Relaxed structures: P63/mmc BN(0001) on Pbam Ca2SnO4(010)

7 cells of BN(0001) on 2 of Ca2SnO4(010), with [1-540] along [001]; the film is strained by +0.2% and −1.3% in the plane and +0.1% along its normal. The learned potential PET-MAD placed the film on the substrate, for up to three pairs of terminations. DFT then relaxed up to 6 Å on each side of the interface, with the rest of the substrate held and the rest of the film rigid, and the same atoms of each slab alone.

The interface (42 B, 16 Ca, 42 N, 32 O and 8 Sn atoms), relaxed in r2SCAN+rVV10:
140
Lattice="-6.5358 0 0 -3.2679 -5.7479 0 0 0 50.4" pbc="T T F"
O -6.536 -4.664 6.747
O -3.268 -4.664 6.747
Sn -4.903 -0.036 7.358
Sn -1.635 -0.036 7.358
O -6.536 -1.327 7.726
O -3.268 -1.327 7.726
Ca -6.536 -3.281 8.928
Ca -3.268 -3.281 8.928
O -8.171 -4.953 9.183
O -4.904 -4.953 9.183
O -4.904 -2.093 10.195
O -1.636 -2.093 10.195
Ca -6.537 -0.406 10.38
Ca -3.269 -0.406 10.38
O -6.536 -4.179 11.627
O -3.268 -4.179 11.627
Sn -4.902 -2.874 12.068
Sn -1.634 -2.874 12.068
O -6.536 -1.569 12.544
O -3.268 -1.569 12.544
Ca -6.536 -5.345 13.827
Ca -3.268 -5.345 13.827
O -8.17 -3.66 13.939
O -4.902 -3.66 13.939
O -4.902 -0.786 15.038
O -1.634 -0.786 15.038
Ca -6.536 -2.471 15.15
Ca -3.268 -2.471 15.15
O -6.536 -4.443 16.433
O -3.268 -4.443 16.433
Sn -4.902 0 16.909
Sn -1.634 0 16.909
O -6.536 -1.305 17.384
O -3.268 -1.305 17.384
Ca -6.536 -3.277 18.667
Ca -3.268 -3.277 18.667
O -8.17 -4.962 18.779
O -4.902 -4.962 18.779
O -4.902 -2.098 19.846
O -1.634 -2.082 19.885
Ca -6.53 -0.403 19.987
Ca -3.274 -0.403 19.987
O -6.541 -4.173 21.273
O -3.262 -4.171 21.268
Sn -4.9 -2.884 21.719
Sn -1.636 -2.851 21.754
O -6.492 -1.564 22.192
O -3.312 -1.562 22.196
Ca -6.517 -5.315 23.499
Ca -3.287 -5.312 23.504
O -8.175 -3.642 23.623
O -4.897 -3.591 23.635
O -1.634 -0.764 24.421
Ca -6.578 -2.284 24.643
Ca -3.225 -2.269 24.684
O -4.922 -0.647 24.941
B -4.995 -0.501 26.466
N -8.762 -4.848 26.871
N -6.414 -4.051 27.037
N -5.962 -1.597 26.991
N -3.597 -0.768 27.047
B -5.94 -5.433 27.138
B -3.601 -4.6 27.145
B -7.838 -3.79 27.085
B -5.491 -2.942 27.146
N -4.077 -3.215 27.174
B -0.802 -1.297 27.225
N -4.535 -5.682 27.3
N -1.743 -2.41 27.262
B -3.155 -2.099 27.285
B -4.577 -5.658 30.402
N -5.981 -5.382 30.403
B -8.778 -4.838 30.403
N -3.647 -4.561 30.405
B -6.444 -4.017 30.401
N -7.849 -3.74 30.401
B -4.11 -3.195 30.401
N -5.514 -2.919 30.392
B -1.775 -2.374 30.405
N -3.18 -2.098 30.397
B -5.976 -1.551 30.4
N -0.845 -1.277 30.407
B -3.644 -0.73 30.4
N -5.048 -0.455 30.405
N -4.56 -5.671 33.644
B -5.965 -5.394 33.644
N -8.762 -4.85 33.644
B -3.631 -4.573 33.644
N -6.428 -4.029 33.644
B -7.833 -3.752 33.644
N -4.094 -3.208 33.644
B -5.498 -2.931 33.644
N -1.759 -2.386 33.644
B -3.164 -2.11 33.644
N -5.961 -1.565 33.644
B -0.83 -1.289 33.644
N -3.627 -0.744 33.644
B -5.031 -0.468 33.644
B -4.563 -5.671 36.882
N -5.968 -5.395 36.882
B -8.765 -4.85 36.882
N -3.634 -4.574 36.882
B -6.431 -4.029 36.882
N -7.835 -3.752 36.882
B -4.096 -3.208 36.882
N -5.501 -2.931 36.882
B -1.762 -2.386 36.882
N -3.167 -2.11 36.882
B -5.964 -1.565 36.882
N -0.833 -1.289 36.882
B -3.63 -0.744 36.882
N -5.034 -0.468 36.882
N -4.556 -5.676 40.229
B -5.961 -5.4 40.228
N -8.758 -4.855 40.229
B -3.627 -4.579 40.228
N -6.423 -4.034 40.229
B -7.828 -3.758 40.228
N -4.089 -3.213 40.229
B -5.494 -2.937 40.228
N -1.755 -2.392 40.229
B -3.16 -2.115 40.228
N -5.956 -1.571 40.229
B -0.826 -1.294 40.228
N -3.622 -0.75 40.229
B -5.027 -0.473 40.228
N -5.965 -5.395 43.549
N -3.631 -4.574 43.549
N -7.833 -3.753 43.549
N -5.498 -2.932 43.549
N -3.164 -2.111 43.549
N -0.83 -1.29 43.549
N -5.032 -0.469 43.549
B -4.561 -5.672 43.55
B -8.762 -4.851 43.55
B -6.428 -4.029 43.55
B -4.094 -3.208 43.55
B -1.759 -2.387 43.55
B -5.961 -1.566 43.55
B -3.627 -0.745 43.55

The strained slab of P63/mmc BN(0001) alone (42 B and 42 N atoms), relaxed in r2SCAN+rVV10:
84
Lattice="-6.5358 0 0 -3.2679 -5.7479 0 0 0 30.24" pbc="T T F"
N -4.556 -5.607 6.832
B -5.961 -5.331 6.832
N -8.758 -4.786 6.832
B -3.626 -4.51 6.832
N -6.424 -3.965 6.832
B -7.828 -3.689 6.831
N -4.089 -3.144 6.832
B -5.494 -2.868 6.832
N -1.755 -2.323 6.832
B -3.159 -2.046 6.832
N -5.957 -1.502 6.832
B -0.825 -1.226 6.832
N -3.622 -0.68 6.832
B -5.027 -0.404 6.832
B -4.577 -5.615 10.156
N -5.982 -5.339 10.156
B -8.779 -4.794 10.156
N -3.648 -4.518 10.156
B -6.444 -3.973 10.156
N -7.849 -3.696 10.156
B -4.11 -3.152 10.156
N -5.515 -2.875 10.156
B -1.776 -2.33 10.156
N -3.181 -2.054 10.156
B -5.978 -1.509 10.156
N -0.847 -1.233 10.156
B -3.643 -0.688 10.156
N -5.048 -0.412 10.156
N -4.571 -5.606 13.503
B -5.976 -5.33 13.502
N -8.773 -4.785 13.503
B -3.642 -4.508 13.502
N -6.439 -3.964 13.503
B -7.843 -3.687 13.502
N -4.104 -3.143 13.503
B -5.509 -2.866 13.502
N -1.77 -2.322 13.503
B -3.175 -2.045 13.502
N -5.972 -1.5 13.503
B -0.841 -1.224 13.502
N -3.638 -0.679 13.503
B -5.042 -0.403 13.502
B -4.574 -5.606 16.74
N -5.979 -5.33 16.74
B -8.776 -4.785 16.74
N -3.645 -4.509 16.74
B -6.441 -3.964 16.74
N -7.846 -3.688 16.74
B -4.107 -3.143 16.74
N -5.512 -2.866 16.74
B -1.773 -2.322 16.74
N -3.178 -2.045 16.74
B -5.975 -1.501 16.74
N -0.844 -1.224 16.74
B -3.64 -0.679 16.74
N -5.045 -0.403 16.74
N -4.567 -5.612 20.087
B -5.972 -5.335 20.086
N -8.768 -4.791 20.087
B -3.638 -4.514 20.086
N -6.434 -3.97 20.087
B -7.839 -3.693 20.086
N -4.1 -3.148 20.087
B -5.505 -2.872 20.086
N -1.766 -2.327 20.087
B -3.171 -2.05 20.086
N -5.967 -1.506 20.087
B -0.836 -1.229 20.086
N -3.633 -0.685 20.087
B -5.038 -0.408 20.086
B -4.571 -5.607 23.409
N -5.976 -5.331 23.407
B -8.773 -4.786 23.409
N -3.642 -4.51 23.407
B -6.439 -3.965 23.409
N -7.844 -3.688 23.407
B -4.105 -3.143 23.409
N -5.509 -2.867 23.407
B -1.77 -2.322 23.409
N -3.175 -2.046 23.407
B -5.972 -1.501 23.409
N -0.841 -1.225 23.407
B -3.638 -0.68 23.409
N -5.043 -0.404 23.407

The interface (42 B, 16 Ca, 42 N, 32 O and 8 Sn atoms), relaxed in r2SCAN+rVV10:
140
Lattice="-6.5358 0 0 -3.2679 -5.7479 0 0 0 50.4" pbc="T T F"
O -4.905 -1.869 6.739
O -1.637 -1.869 6.739
Ca -6.538 -0.511 6.976
Ca -3.27 -0.511 6.976
O -6.536 -4.233 8.045
O -3.268 -4.233 8.045
Sn -8.17 -2.897 8.475
Sn -4.902 -2.897 8.475
O -6.537 -1.609 9.055
O -3.268 -1.609 9.055
Ca -6.535 -5.338 10.296
Ca -3.267 -5.338 10.296
O -8.17 -3.673 10.357
O -4.902 -3.673 10.357
O -4.903 -0.788 11.473
O -1.635 -0.788 11.473
Ca -6.536 -2.471 11.57
Ca -3.268 -2.471 11.57
O -6.536 -4.443 12.853
O -3.268 -4.443 12.853
Sn -4.902 0 13.328
Sn -1.634 0 13.328
O -6.536 -1.305 13.804
O -3.268 -1.305 13.804
Ca -6.536 -3.277 15.087
Ca -3.268 -3.277 15.087
O -8.17 -4.962 15.199
O -4.902 -4.962 15.199
O -4.902 -2.088 16.298
O -1.634 -2.088 16.298
Ca -6.536 -0.403 16.41
Ca -3.268 -0.403 16.41
O -6.536 -4.179 17.693
O -3.268 -4.179 17.693
Sn -4.902 -2.874 18.169
Sn -1.634 -2.874 18.169
O -6.536 -1.569 18.644
O -3.268 -1.569 18.644
Ca -6.526 -5.34 19.943
Ca -3.279 -5.339 19.941
O -8.171 -3.662 20.038
O -4.901 -3.651 20.025
O -4.903 -0.758 21.144
O -1.635 -0.806 21.148
Ca -6.53 -2.458 21.209
Ca -3.276 -2.461 21.217
O -6.453 -4.458 22.487
O -3.352 -4.454 22.505
Sn -8.168 -5.723 23.009
Sn -1.638 -0.037 23.045
O -6.529 -1.318 23.442
O -3.279 -1.333 23.449
O -8.152 -4.643 24.649
Ca -6.521 -3.275 24.597
Ca -3.271 -3.304 24.62
O -4.918 -4.843 24.932
B -4.982 -5.065 26.52
N -2.203 -0.711 26.871
N -5.946 -3.966 26.992
N -3.584 -4.796 27.054
B -5.477 -2.618 27.148
N -4.06 -2.345 27.119
B -1.283 -1.772 27.101
N -6.398 -1.512 27.084
B -3.585 -0.959 27.111
B -5.925 -0.134 27.147
B -7.326 -4.266 27.217
N -7.787 -5.63 27.294
B -3.137 -3.461 27.256
N -8.264 -3.151 27.266
B -7.824 -5.642 30.364
N -5.027 -5.098 30.368
B -3.623 -4.822 30.363
N -7.361 -4.276 30.37
B -5.956 -4.001 30.363
N -3.159 -3.455 30.36
B -8.29 -3.178 30.367
N -5.493 -2.634 30.354
B -4.088 -2.357 30.363
N -1.292 -1.812 30.365
B -6.423 -1.536 30.364
N -3.626 -0.992 30.367
B -2.222 -0.714 30.366
N -5.961 -0.171 30.367
N -7.804 -5.635 33.655
B -5.007 -5.091 33.655
N -3.602 -4.814 33.655
B -7.341 -4.27 33.655
N -5.937 -3.993 33.655
B -3.14 -3.448 33.655
N -8.271 -3.172 33.655
B -5.474 -2.627 33.655
N -4.069 -2.351 33.655
B -1.273 -1.806 33.655
N -6.404 -1.53 33.655
B -3.607 -0.985 33.655
N -2.202 -0.708 33.655
B -5.941 -0.164 33.655
B -7.807 -5.635 36.892
N -5.01 -5.09 36.892
B -3.605 -4.814 36.892
N -7.344 -4.269 36.892
B -5.939 -3.993 36.892
N -3.143 -3.448 36.892
B -8.274 -3.172 36.892
N -5.477 -2.627 36.892
B -4.072 -2.351 36.892
N -1.275 -1.806 36.892
B -6.406 -1.53 36.892
N -3.61 -0.985 36.892
B -2.205 -0.708 36.892
N -5.944 -0.164 36.892
N -7.8 -5.63 40.239
B -5.003 -5.085 40.239
N -3.598 -4.809 40.239
B -7.337 -4.264 40.239
N -5.932 -3.987 40.239
B -3.136 -3.443 40.239
N -8.266 -3.166 40.239
B -5.47 -2.622 40.239
N -4.065 -2.345 40.239
B -1.268 -1.801 40.239
N -6.399 -1.524 40.239
B -3.602 -0.98 40.239
N -2.197 -0.703 40.239
B -5.937 -0.158 40.239
B -7.804 -5.635 43.561
N -5.007 -5.09 43.56
B -3.602 -4.813 43.561
N -7.342 -4.269 43.56
B -5.937 -3.992 43.561
N -3.14 -3.447 43.56
B -8.271 -3.171 43.561
N -5.474 -2.626 43.56
B -4.069 -2.35 43.561
N -1.273 -1.805 43.56
B -6.404 -1.529 43.561
N -3.607 -0.984 43.56
B -2.202 -0.708 43.561
N -5.941 -0.163 43.56

The interface (42 B, 16 Ca, 42 N, 32 O and 8 Sn atoms), relaxed in r2SCAN+rVV10:
140
Lattice="-6.5358 0 0 -3.2679 -5.7479 0 0 0 50.4" pbc="T T F"
O -8.17 -5.042 6.872
O -4.902 -5.042 6.872
Ca -6.535 -3.573 6.875
Ca -3.267 -3.573 6.875
O -4.902 -2.159 7.852
O -1.634 -2.159 7.852
Ca -6.535 -0.454 8
Ca -3.267 -0.454 8
O -6.537 -4.192 9.32
O -3.269 -4.192 9.32
Sn -8.17 -2.888 9.756
Sn -4.902 -2.888 9.756
O -6.536 -1.583 10.23
O -3.268 -1.583 10.23
Ca -6.536 -5.345 11.513
Ca -3.268 -5.345 11.513
O -8.17 -3.66 11.625
O -4.902 -3.66 11.625
O -4.902 -0.786 12.724
O -1.634 -0.786 12.724
Ca -6.536 -2.471 12.836
Ca -3.268 -2.471 12.836
O -6.536 -4.443 14.119
O -3.268 -4.443 14.119
Sn -4.902 0 14.595
Sn -1.634 0 14.595
O -6.536 -1.305 15.07
O -3.268 -1.305 15.07
Ca -6.536 -3.277 16.353
Ca -3.268 -3.277 16.353
O -8.17 -4.962 16.465
O -4.902 -4.962 16.465
O -4.902 -2.088 17.564
O -1.634 -2.088 17.564
Ca -6.536 -0.403 17.676
Ca -3.268 -0.403 17.676
O -6.536 -4.179 18.96
O -3.268 -4.179 18.96
Sn -4.902 -2.874 19.435
Sn -1.634 -2.874 19.435
O -6.534 -1.572 19.891
O -3.27 -1.571 19.882
Ca -3.265 -5.353 21.136
Ca -6.54 -5.341 21.138
O -8.178 -3.653 21.313
O -4.894 -3.655 21.31
O -1.668 -0.789 22.321
O -4.873 -0.761 22.356
Ca -3.278 -2.47 22.549
Ca -6.53 -2.471 22.562
O -6.51 -4.479 23.772
O -3.282 -4.398 23.815
Sn -4.877 -5.714 24.147
Sn -8.197 -5.663 24.194
O -6.546 -1.169 24.531
O -3.274 -1.168 24.782
B -3.421 -1.046 26.352
N -7.706 -5.614 26.542
B -7.201 -4.252 26.847
N -2.031 -0.696 26.844
N -8.121 -3.159 26.921
N -3.931 -2.363 26.872
N -5.801 -4 27.017
B -3.003 -3.435 26.963
B -1.106 -1.791 27.018
B -5.8 -0.168 27.019
B -4.862 -5.093 27.056
N -3.449 -4.811 27.122
B -5.317 -2.621 27.055
N -6.241 -1.522 27.216
B -7.701 -5.661 30.263
N -4.904 -5.117 30.253
B -3.498 -4.84 30.262
N -7.237 -4.295 30.25
B -5.832 -4.018 30.256
N -3.038 -3.474 30.261
B -8.169 -3.199 30.258
N -5.37 -2.653 30.263
B -3.966 -2.375 30.258
N -1.17 -1.833 30.259
B -6.301 -1.556 30.26
N -3.503 -1.009 30.255
B -2.099 -0.735 30.255
N -5.837 -0.19 30.27
N -7.672 -5.646 33.545
B -4.875 -5.102 33.545
N -3.47 -4.825 33.545
B -7.209 -4.281 33.545
N -5.804 -4.004 33.545
B -3.007 -3.46 33.545
N -8.138 -3.183 33.545
B -5.342 -2.638 33.545
N -3.937 -2.362 33.545
B -1.14 -1.817 33.545
N -6.271 -1.541 33.545
B -3.474 -0.996 33.545
N -2.069 -0.719 33.545
B -5.809 -0.175 33.545
B -7.674 -5.646 36.782
N -4.878 -5.101 36.782
B -3.473 -4.825 36.782
N -7.212 -4.28 36.782
B -5.807 -4.004 36.782
N -3.01 -3.459 36.782
B -8.141 -3.183 36.782
N -5.344 -2.638 36.782
B -3.94 -2.362 36.782
N -1.143 -1.817 36.782
B -6.274 -1.541 36.782
N -3.477 -0.996 36.782
B -2.072 -0.719 36.782
N -5.811 -0.175 36.782
N -7.667 -5.641 40.129
B -4.87 -5.096 40.129
N -3.465 -4.82 40.129
B -7.205 -4.275 40.129
N -5.8 -3.998 40.129
B -3.003 -3.454 40.129
N -8.134 -3.177 40.129
B -5.337 -2.633 40.129
N -3.932 -2.356 40.129
B -1.136 -1.812 40.129
N -6.266 -1.535 40.129
B -3.47 -0.991 40.129
N -2.065 -0.714 40.129
B -5.804 -0.17 40.129
N -4.875 -5.101 43.45
N -7.209 -4.28 43.45
N -3.007 -3.458 43.45
N -5.342 -2.637 43.45
N -1.14 -1.816 43.45
N -3.474 -0.995 43.45
N -5.809 -0.174 43.45
B -7.672 -5.646 43.451
B -3.47 -4.824 43.451
B -5.804 -4.003 43.451
B -8.139 -3.182 43.451
B -3.937 -2.361 43.451
B -6.271 -1.54 43.451
B -2.07 -0.719 43.451
